Relaxed structures from a DFT study of an adlayer of atomic W on W(110)

They can include metastable forms and reference structures, such as a clean host or a free molecule. Learned potentials proposed many of the starting structures, and made any amorphous part.

A slab (W78), relaxed in rev-vdW-DF2 with the first 32 atoms held:
78
Lattice="10.9878 0 0 -3.6626 10.3594 0 0 0 22.5" pbc="T T F"
W 0 0 6
W 2.747 0 6
W 5.494 0 6
W 8.241 0 6
W -0.916 2.59 6
W 1.831 2.59 6
W 4.578 2.59 6
W 7.325 2.59 6
W -1.831 5.18 6
W 0.916 5.18 6
W 3.663 5.18 6
W 6.41 5.18 6
W -2.747 7.769 6
W 0 7.769 6
W 2.747 7.769 6
W 5.494 7.769 6
W 0.916 1.295 8.243
W 3.663 1.295 8.243
W 6.41 1.295 8.243
W 9.156 1.295 8.243
W 0 3.885 8.243
W 2.747 3.885 8.243
W 5.494 3.885 8.243
W 8.241 3.885 8.243
W -0.916 6.475 8.243
W 1.831 6.475 8.243
W 4.578 6.475 8.243
W 7.325 6.475 8.243
W -1.831 9.064 8.243
W 0.916 9.064 8.243
W 3.663 9.064 8.243
W 6.41 9.064 8.243
W 5.488 0.004 10.474
W -0.916 2.591 10.477
W 1.837 2.586 10.474
W 4.584 2.599 10.491
W 7.33 2.595 10.483
W -1.822 5.173 10.477
W 0.914 5.18 10.477
W 3.665 5.185 10.483
W 6.416 5.189 10.502
W -0.003 7.764 10.484
W 2.749 7.769 10.477
W 5.484 7.776 10.478
W 8.235 7.761 10.502
W -0.922 10.351 10.491
W 4.579 10.358 10.477
W 7.321 10.355 10.484
W 0.909 1.299 12.719
W 3.662 1.295 12.742
W 6.416 1.291 12.719
W 9.156 1.295 12.705
W 0.006 3.881 12.696
W 2.741 3.89 12.719
W 8.221 3.895 12.736
W -0.932 6.489 12.736
W 1.831 6.475 12.704
W 4.595 6.46 12.736
W 7.325 6.475 12.727
W 0.922 9.06 12.719
W 3.656 9.069 12.696
W 6.429 9.053 12.736
W 5.497 3.89 12.76
W -1.835 9.059 12.761
W 0.004 0.075 14.848
W 7.321 2.517 14.849
W -1.739 5.113 14.808
W 3.594 5.151 14.849
W 0.069 7.798 14.849
W 5.399 7.836 14.809
W 2.767 0.028 14.861
W 1.795 2.617 14.875
W 4.558 2.563 14.862
W 10.048 2.61 14.884
W 0.889 5.196 14.885
W 2.773 7.753 14.884
W 1.867 10.335 14.875
W 4.603 10.339 14.884

A slab (W78), relaxed in rev-vdW-DF2 with the first 32 atoms held:
78
Lattice="10.9878 0 0 -3.6626 10.3594 0 0 0 22.5" pbc="T T F"
W 0 0 6
W 2.747 0 6
W 5.494 0 6
W 8.241 0 6
W -0.916 2.59 6
W 1.831 2.59 6
W 4.578 2.59 6
W 7.325 2.59 6
W -1.831 5.18 6
W 0.916 5.18 6
W 3.663 5.18 6
W 6.41 5.18 6
W -2.747 7.769 6
W 0 7.769 6
W 2.747 7.769 6
W 5.494 7.769 6
W 0.916 1.295 8.243
W 3.663 1.295 8.243
W 6.41 1.295 8.243
W 9.156 1.295 8.243
W 0 3.885 8.243
W 2.747 3.885 8.243
W 5.494 3.885 8.243
W 8.241 3.885 8.243
W -0.916 6.475 8.243
W 1.831 6.475 8.243
W 4.578 6.475 8.243
W 7.325 6.475 8.243
W -1.831 9.064 8.243
W 0.916 9.064 8.243
W 3.663 9.064 8.243
W 6.41 9.064 8.243
W 2.744 0.003 10.478
W -0.914 2.591 10.47
W 1.834 2.598 10.493
W 4.581 2.587 10.478
W 7.322 2.592 10.468
W -1.824 5.185 10.493
W 0.918 5.183 10.486
W 3.659 5.182 10.497
W 6.413 5.178 10.478
W 0.004 7.767 10.497
W 2.745 7.766 10.486
W 5.487 7.764 10.493
W 8.237 7.771 10.478
W -3.659 10.357 10.468
W 1.829 10.351 10.493
W 4.577 10.358 10.47
W 0.917 1.289 12.719
W 3.663 1.295 12.724
W 6.409 1.3 12.719
W 9.157 1.295 12.71
W -0.003 3.879 12.729
W 2.754 3.886 12.741
W 5.468 3.903 12.725
W 8.236 3.884 12.719
W -0.916 6.481 12.741
W 1.832 6.475 12.75
W 4.579 6.468 12.741
W 7.325 6.475 12.724
W -1.805 9.046 12.725
W 0.909 9.063 12.741
W 3.667 9.069 12.729
W 6.415 9.065 12.719
W 2.762 0.001 14.847
W 4.564 2.588 14.847
W 0.851 5.086 14.782
W 6.406 5.194 14.847
W 8.245 7.755 14.847
W 2.813 7.862 14.782
W 8.271 0.042 14.877
W 5.511 0.058 14.852
W 1.815 2.531 14.852
W 10.043 2.547 14.877
W 7.297 2.61 14.886
W 9.108 5.144 14.852
W 5.543 7.805 14.852
W -3.633 10.338 14.886

A slab (W80), relaxed in rev-vdW-DF2 with the first 32 atoms held:
80
Lattice="10.9878 0 0 -3.6626 10.3594 0 0 0 22.5" pbc="T T F"
W 0 0 6
W 2.747 0 6
W 5.494 0 6
W 8.241 0 6
W -0.916 2.59 6
W 1.831 2.59 6
W 4.578 2.59 6
W 7.325 2.59 6
W -1.831 5.18 6
W 0.916 5.18 6
W 3.663 5.18 6
W 6.41 5.18 6
W -2.747 7.769 6
W 0 7.769 6
W 2.747 7.769 6
W 5.494 7.769 6
W 0.916 1.295 8.243
W 3.663 1.295 8.243
W 6.41 1.295 8.243
W 9.156 1.295 8.243
W 0 3.885 8.243
W 2.747 3.885 8.243
W 5.494 3.885 8.243
W 8.241 3.885 8.243
W -0.916 6.475 8.243
W 1.831 6.475 8.243
W 4.578 6.475 8.243
W 7.325 6.475 8.243
W -1.831 9.064 8.243
W 0.916 9.064 8.243
W 3.663 9.064 8.243
W 6.41 9.064 8.243
W 0.001 -0.001 10.486
W 2.748 -0.001 10.486
W 5.495 -0.001 10.486
W 8.242 -0.001 10.486
W -0.914 2.589 10.486
W 1.833 2.589 10.486
W 4.58 2.589 10.486
W 7.327 2.589 10.486
W -1.83 5.179 10.485
W 0.917 5.179 10.486
W 3.664 5.179 10.486
W 6.411 5.179 10.486
W -2.746 7.769 10.486
W 0.001 7.769 10.486
W 2.748 7.769 10.486
W 5.495 7.769 10.486
W 0.918 1.294 12.731
W 3.665 1.294 12.731
W 6.412 1.294 12.731
W 9.158 1.294 12.731
W 0.002 3.884 12.731
W 2.749 3.884 12.731
W 5.496 3.884 12.731
W 8.243 3.884 12.73
W -0.914 6.473 12.731
W 1.833 6.473 12.731
W 4.58 6.474 12.731
W 7.327 6.474 12.731
W -1.829 9.064 12.731
W 0.918 9.064 12.731
W 3.664 9.064 12.731
W 6.412 9.064 12.731
W 2.749 -0.001 14.902
W 8.243 -0.001 14.902
W -0.914 2.589 14.902
W 1.833 2.589 14.902
W 4.581 2.588 14.902
W 7.328 2.589 14.902
W -1.829 5.178 14.902
W 0.919 5.178 14.902
W 3.664 5.179 14.902
W 6.412 5.178 14.902
W -2.745 7.768 14.902
W 0.002 7.768 14.902
W 2.749 7.768 14.902
W 5.496 7.768 14.902
W -3.66 10.358 14.902
W 1.833 10.358 14.902

A slab (W80), relaxed in rev-vdW-DF2 with the first 32 atoms held:
80
Lattice="10.9878 0 0 -3.6626 10.3594 0 0 0 22.5" pbc="T T F"
W 0 0 6
W 2.747 0 6
W 5.494 0 6
W 8.241 0 6
W -0.916 2.59 6
W 1.831 2.59 6
W 4.578 2.59 6
W 7.325 2.59 6
W -1.831 5.18 6
W 0.916 5.18 6
W 3.663 5.18 6
W 6.41 5.18 6
W -2.747 7.769 6
W 0 7.769 6
W 2.747 7.769 6
W 5.494 7.769 6
W 0.916 1.295 8.243
W 3.663 1.295 8.243
W 6.41 1.295 8.243
W 9.156 1.295 8.243
W 0 3.885 8.243
W 2.747 3.885 8.243
W 5.494 3.885 8.243
W 8.241 3.885 8.243
W -0.916 6.475 8.243
W 1.831 6.475 8.243
W 4.578 6.475 8.243
W 7.325 6.475 8.243
W -1.831 9.064 8.243
W 0.916 9.064 8.243
W 3.663 9.064 8.243
W 6.41 9.064 8.243
W 2.738 0.006 10.484
W -0.915 2.588 10.487
W 1.823 2.596 10.484
W 4.578 2.589 10.469
W 7.333 2.581 10.484
W 0.907 5.186 10.485
W 3.663 5.179 10.469
W 6.418 5.171 10.484
W 9.156 5.179 10.488
W -2.747 7.768 10.488
W -0.009 7.776 10.484
W 2.748 7.768 10.469
W 5.502 7.761 10.484
W -3.663 10.358 10.488
W 1.831 10.358 10.469
W 4.586 10.351 10.484
W 0.924 1.273 12.74
W 3.676 1.299 12.705
W 6.395 1.288 12.705
W 9.147 1.313 12.741
W 0.009 3.863 12.74
W 2.761 3.888 12.706
W 5.481 3.877 12.705
W 8.232 3.902 12.74
W -0.906 6.452 12.741
W 1.845 6.478 12.704
W 4.564 6.467 12.705
W 7.317 6.492 12.74
W -1.822 9.042 12.74
W 0.93 9.068 12.705
W 3.649 9.057 12.705
W 6.4 9.082 12.74
W 8.175 0.143 14.909
W 1.896 2.442 14.91
W 10.072 2.587 14.918
W 7.259 2.732 14.91
W 0.981 5.03 14.91
W -1.831 5.177 14.918
W 6.344 5.322 14.909
W 0.065 7.62 14.91
W -2.747 7.768 14.917
W 5.429 7.912 14.909
W -0.85 10.212 14.909
W -3.662 10.357 14.917
W 5.035 1.293 15.087
W 4.118 3.885 15.087
W 3.204 6.471 15.086
W 2.286 9.063 15.087

A slab (W81), relaxed in rev-vdW-DF2 with the first 32 atoms held:
81
Lattice="10.9878 0 0 -3.6626 10.3594 0 0 0 22.5" pbc="T T F"
W 0 0 6
W 2.747 0 6
W 5.494 0 6
W 8.241 0 6
W -0.916 2.59 6
W 1.831 2.59 6
W 4.578 2.59 6
W 7.325 2.59 6
W -1.831 5.18 6
W 0.916 5.18 6
W 3.663 5.18 6
W 6.41 5.18 6
W -2.747 7.769 6
W 0 7.769 6
W 2.747 7.769 6
W 5.494 7.769 6
W 0.916 1.295 8.243
W 3.663 1.295 8.243
W 6.41 1.295 8.243
W 9.156 1.295 8.243
W 0 3.885 8.243
W 2.747 3.885 8.243
W 5.494 3.885 8.243
W 8.241 3.885 8.243
W -0.916 6.475 8.243
W 1.831 6.475 8.243
W 4.578 6.475 8.243
W 7.325 6.475 8.243
W -1.831 9.064 8.243
W 0.916 9.064 8.243
W 3.663 9.064 8.243
W 6.41 9.064 8.243
W 5.492 0.002 10.483
W -0.913 2.59 10.478
W 1.836 2.583 10.483
W 4.581 2.587 10.486
W 7.326 2.588 10.489
W 0.917 5.178 10.483
W 3.667 5.175 10.487
W 6.412 5.176 10.486
W 9.152 5.179 10.483
W -2.747 7.768 10.486
W -0.002 7.769 10.487
W 2.748 7.768 10.483
W 5.501 7.766 10.483
W -3.661 10.357 10.489
W -0.916 10.358 10.486
W 4.578 10.355 10.478
W 0.922 1.3 12.732
W 3.665 1.291 12.733
W 6.409 1.282 12.732
W 9.159 1.291 12.705
W 0.024 3.911 12.695
W 2.764 3.877 12.733
W 5.513 3.869 12.741
W 8.251 3.887 12.731
W -0.922 6.483 12.733
W 1.834 6.471 12.736
W 4.589 6.458 12.733
W 7.328 6.471 12.733
W 3.644 9.03 12.695
W -1.845 9.072 12.741
W 0.904 9.065 12.733
W 6.405 9.054 12.732
W 5.468 0.012 14.908
W -0.887 2.62 14.902
W 1.865 2.567 14.908
W 4.601 2.588 14.915
W 0.915 5.169 14.877
W 3.669 5.172 14.9
W 6.417 5.155 14.915
W 9.134 5.196 14.908
W 5.524 7.743 14.908
W -2.747 7.783 14.915
W 0 7.767 14.9
W 2.754 7.77 14.876
W 4.557 10.319 14.901
W -0.931 10.351 14.915
W 10.956 0.02 15.016
W 7.365 2.559 15.017
W 9.157 1.291 16.733

A slab (W81), relaxed in rev-vdW-DF2 with the first 32 atoms held:
81
Lattice="10.9878 0 0 -3.6626 10.3594 0 0 0 22.5" pbc="T T F"
W 0 0 6
W 2.747 0 6
W 5.494 0 6
W 8.241 0 6
W -0.916 2.59 6
W 1.831 2.59 6
W 4.578 2.59 6
W 7.325 2.59 6
W -1.831 5.18 6
W 0.916 5.18 6
W 3.663 5.18 6
W 6.41 5.18 6
W -2.747 7.769 6
W 0 7.769 6
W 2.747 7.769 6
W 5.494 7.769 6
W 0.916 1.295 8.243
W 3.663 1.295 8.243
W 6.41 1.295 8.243
W 9.156 1.295 8.243
W 0 3.885 8.243
W 2.747 3.885 8.243
W 5.494 3.885 8.243
W 8.241 3.885 8.243
W -0.916 6.475 8.243
W 1.831 6.475 8.243
W 4.578 6.475 8.243
W 7.325 6.475 8.243
W -1.831 9.064 8.243
W 0.916 9.064 8.243
W 3.663 9.064 8.243
W 6.41 9.064 8.243
W -0.002 0.004 10.494
W 5.487 0.011 10.475
W 8.238 0.012 10.474
W -0.915 2.595 10.487
W 1.831 2.59 10.495
W 4.578 2.585 10.487
W 7.325 2.59 10.498
W -1.825 5.17 10.475
W 0.93 5.187 10.504
W 3.665 5.176 10.494
W 6.413 5.168 10.474
W -2.746 7.775 10.47
W 0 7.77 10.471
W 2.746 7.765 10.47
W 5.494 7.77 10.451
W -0.93 10.352 10.504
W 0.928 1.304 12.739
W 9.175 1.313 12.742
W 2.735 3.876 12.739
W 5.476 3.867 12.742
W -0.94 6.464 12.669
W 4.569 6.48 12.683
W 7.309 6.466 12.655
W 0.941 9.076 12.669
W 3.679 9.073 12.656
W 6.418 9.059 12.683
W 3.684 1.285 12.754
W 6.43 1.283 12.75
W -0.021 3.895 12.754
W 8.22 3.898 12.75
W 1.844 6.504 12.777
W -1.844 9.036 12.777
W 0.106 0.047 14.933
W 2.789 0.005 14.947
W 4.602 2.509 14.915
W 1.832 2.59 14.917
W 7.326 2.59 14.911
W -0.939 2.672 14.915
W 3.557 5.134 14.933
W 0.874 5.175 14.947
W 6.305 5.194 14.885
W 9.036 5.424 14.902
W 0.001 7.77 14.853
W 1.952 10.116 14.902
W 4.683 10.347 14.885
W 4.171 7.705 15.059
W 6.819 7.835 15.059
W 2.039 7.381 16.217
W -2.036 8.158 16.218

A slab (W81), relaxed in rev-vdW-DF2 with the first 32 atoms held:
81
Lattice="10.9878 0 0 -3.6626 10.3594 0 0 0 22.5" pbc="T T F"
W 0 0 6
W 2.747 0 6
W 5.494 0 6
W 8.241 0 6
W -0.916 2.59 6
W 1.831 2.59 6
W 4.578 2.59 6
W 7.325 2.59 6
W -1.831 5.18 6
W 0.916 5.18 6
W 3.663 5.18 6
W 6.41 5.18 6
W -2.747 7.769 6
W 0 7.769 6
W 2.747 7.769 6
W 5.494 7.769 6
W 0.916 1.295 8.243
W 3.663 1.295 8.243
W 6.41 1.295 8.243
W 9.156 1.295 8.243
W 0 3.885 8.243
W 2.747 3.885 8.243
W 5.494 3.885 8.243
W 8.241 3.885 8.243
W -0.916 6.475 8.243
W 1.831 6.475 8.243
W 4.578 6.475 8.243
W 7.325 6.475 8.243
W -1.831 9.064 8.243
W 0.916 9.064 8.243
W 3.663 9.064 8.243
W 6.41 9.064 8.243
W 5.478 0.011 10.487
W 8.243 0.005 10.464
W -0.9 2.578 10.487
W 1.842 2.594 10.524
W 4.566 2.595 10.487
W 7.323 2.584 10.464
W -1.825 5.168 10.461
W 0.919 5.169 10.476
W 3.658 5.178 10.489
W 6.402 5.173 10.457
W -2.743 7.771 10.489
W -0.004 7.781 10.476
W 2.74 7.781 10.461
W 5.501 7.776 10.457
W -3.651 10.355 10.487
W -0.927 10.356 10.524
W 6.42 1.309 12.71
W 9.145 1.28 12.71
W -0.013 3.885 12.722
W 5.503 3.902 12.704
W 8.25 3.866 12.687
W 7.319 6.406 12.698
W -0.905 6.471 12.666
W 1.82 6.478 12.666
W 4.583 6.543 12.697
W 6.399 9.046 12.704
W 0.927 9.064 12.722
W 3.653 9.083 12.687
W 0.9 1.293 12.757
W 3.677 1.297 12.757
W 2.782 3.919 12.814
W -1.867 9.03 12.814
W 2.82 0.039 14.914
W 10.841 0.032 14.937
W 1.756 2.55 14.915
W 4.724 2.557 14.937
W 9.937 2.782 14.9
W 0.932 5.204 14.923
W -1.874 5.691 14.945
W 2.788 7.257 14.945
W -0.018 7.746 14.923
W 1.964 10.167 14.9
W 7.043 3.995 15.034
W 4.859 8.954 15.034
W 7.782 1.295 15.081
W 4.9 5.613 15.076
W 7 7.335 15.077
W 3.082 4.297 16.193
W -2.169 8.651 16.193

A slab (W82), relaxed in rev-vdW-DF2 with the first 32 atoms held:
82
Lattice="10.9878 0 0 -3.6626 10.3594 0 0 0 22.5" pbc="T T F"
W 0 0 6
W 2.747 0 6
W 5.494 0 6
W 8.241 0 6
W -0.916 2.59 6
W 1.831 2.59 6
W 4.578 2.59 6
W 7.325 2.59 6
W -1.831 5.18 6
W 0.916 5.18 6
W 3.663 5.18 6
W 6.41 5.18 6
W -2.747 7.769 6
W 0 7.769 6
W 2.747 7.769 6
W 5.494 7.769 6
W 0.916 1.295 8.243
W 3.663 1.295 8.243
W 6.41 1.295 8.243
W 9.156 1.295 8.243
W 0 3.885 8.243
W 2.747 3.885 8.243
W 5.494 3.885 8.243
W 8.241 3.885 8.243
W -0.916 6.475 8.243
W 1.831 6.475 8.243
W 4.578 6.475 8.243
W 7.325 6.475 8.243
W -1.831 9.064 8.243
W 0.916 9.064 8.243
W 3.663 9.064 8.243
W 6.41 9.064 8.243
W 8.217 0.005 10.465
W 10.983 0.001 10.459
W 1.835 2.606 10.456
W 4.586 2.586 10.473
W 7.326 2.589 10.505
W 10.06 2.61 10.466
W -1.823 5.183 10.472
W 0.94 5.199 10.515
W 3.661 5.182 10.51
W 6.417 5.173 10.473
W 2.736 7.74 10.513
W -2.746 7.796 10.485
W -0.005 7.773 10.499
W 5.481 7.761 10.455
W -0.942 10.35 10.485
W 1.829 10.352 10.471
W 0.86 1.313 12.615
W 6.372 9.105 12.619
W 3.641 1.286 12.654
W 9.133 1.31 12.691
W 0.024 3.907 12.704
W 2.777 3.866 12.732
W 5.525 3.862 12.694
W -0.925 6.492 12.661
W 4.611 6.457 12.727
W 7.332 6.495 12.653
W 3.647 9.039 12.696
W 0.894 9.073 12.661
W 6.4 1.278 12.774
W 8.258 3.896 12.772
W 1.838 6.472 13.047
W -1.855 9.079 13.055
W 10.815 0.116 14.879
W 7.37 2.545 14.904
W -0.892 2.591 14.92
W 4.62 2.601 14.915
W 6.452 5.11 14.911
W 4.592 10.34 14.921
W 1.914 1.635 15.003
W 3.952 5.01 14.998
W 0.023 7.766 14.955
W 6.439 7.984 15.009
W 3.804 0.113 15.103
W -0.575 5.175 15.073
W 8.512 6.726 15.104
W 2.248 9.216 15.069
W 1.634 4.129 15.237
W 3.974 7.495 15.22
W -1.965 9.158 15.925
W 1.836 6.485 16.187
